Relaxed structures: Fm-3m ThSe(100) on Fm-3m Cu(111)

3 cells of ThSe(100) on 10 of Cu(111), with [011] along [1-21]; the film is strained by +4.3% and +0.4% in the plane and −0.7% along its normal. The learned potential PET-MAD placed the film on the substrate, for up to three pairs of terminations. DFT then relaxed up to 6 Å on each side of the interface, with the rest of the substrate held and the rest of the film rigid, and the same atoms of each slab alone.

The interface (60 Cu, 12 Se and 12 Th atoms), relaxed in r2SCAN+rVV10:
84
Lattice="0 4.3716 0 -12.6197 0 0 0 0 35.84" pbc="T T F"
Cu -11.357 0.724 6.94
Cu -8.833 0.724 6.94
Cu -6.309 0.724 6.94
Cu -3.785 0.724 6.94
Cu -1.261 0.724 6.94
Cu -10.095 2.909 6.94
Cu -7.571 2.909 6.94
Cu -5.047 2.909 6.94
Cu -2.523 2.909 6.94
Cu 0.001 2.909 6.94
Cu -10.096 1.452 8.967
Cu -7.572 1.452 8.967
Cu -5.048 1.452 8.967
Cu -2.524 1.452 8.967
Cu 0 1.452 8.967
Cu -11.358 3.638 8.967
Cu -8.834 3.638 8.967
Cu -6.31 3.638 8.967
Cu -3.786 3.638 8.967
Cu -1.262 3.638 8.967
Cu -12.615 0.002 11
Cu -10.091 0.002 11
Cu -7.567 0.002 11
Cu -5.043 0.002 11
Cu -2.519 0.002 11
Cu -11.353 2.188 11
Cu -8.829 2.188 11
Cu -6.305 2.188 11
Cu -3.781 2.188 11
Cu -1.257 2.188 11
Cu -11.348 0.724 13.033
Cu -8.833 0.724 13.034
Cu -6.3 0.728 13.033
Cu -3.781 0.719 13.039
Cu -1.262 0.728 13.033
Cu -12.616 2.913 13.051
Cu -10.091 2.918 13.062
Cu -7.566 2.913 13.051
Cu -5.041 2.913 13.062
Cu -2.521 2.913 13.061
Cu -12.604 1.431 15.057
Cu -7.577 1.431 15.058
Cu -5.024 1.44 15.078
Cu -2.538 1.44 15.078
Cu -10.091 1.45 15.074
Cu -3.781 3.648 15.125
Cu -11.366 3.655 15.103
Cu -8.816 3.655 15.103
Cu -6.309 3.664 15.088
Cu -1.252 3.665 15.087
Cu -6.314 2.183 17.013
Cu -1.247 2.183 17.012
Cu -11.362 2.185 17.09
Cu -8.818 2.184 17.088
Cu -10.09 0.006 17.156
Cu -5.062 0.005 17.207
Cu -2.498 0.005 17.208
Cu -3.78 2.192 17.155
Cu -7.549 4.365 17.254
Cu -0.013 4.367 17.253
Th -10.081 2.385 19.703
Th -5.862 2.368 19.718
Th -1.68 2.368 19.717
Se -3.771 0.191 19.781
Se -12.191 0.188 19.873
Se -7.971 0.188 19.874
Th -12.182 0.089 22.791
Th -7.973 0.089 22.792
Th -3.768 0.088 22.752
Se -10.077 2.277 22.82
Se -5.872 2.276 22.826
Se -1.662 2.276 22.825
Se -12.169 4.305 25.675
Se -7.963 4.305 25.675
Se -3.756 4.305 25.675
Th -10.067 2.108 25.904
Th -5.861 2.108 25.904
Th -1.654 2.108 25.904
Th -12.16 3.845 28.463
Th -7.954 3.845 28.463
Th -3.747 3.845 28.463
Se -10.056 1.674 28.961
Se -5.849 1.674 28.961
Se -1.643 1.674 28.961

The strained slab of Fm-3m ThSe(100) alone (12 Se and 12 Th atoms), relaxed in r2SCAN+rVV10:
24
Lattice="0 4.3716 0 -12.6197 0 0 0 0 23.04" pbc="T T F"
Se -12.184 4.204 6.839
Se -7.977 4.204 6.84
Se -3.771 4.204 6.839
Th -10.081 2.012 7.369
Th -5.873 2.011 7.369
Th -1.668 2.012 7.369
Th -12.184 0.135 9.905
Th -7.979 0.136 9.906
Th -3.772 0.136 9.906
Se -10.082 2.349 10.222
Se -5.875 2.35 10.221
Se -1.669 2.35 10.221
Se -12.186 0.199 12.941
Se -7.979 0.199 12.941
Se -3.773 0.199 12.941
Th -10.084 2.374 13.17
Th -5.877 2.374 13.17
Th -1.671 2.374 13.17
Th -12.177 4.111 15.729
Th -7.97 4.111 15.729
Th -3.763 4.111 15.729
Se -10.073 1.94 16.226
Se -5.866 1.94 16.226
Se -1.659 1.94 16.226
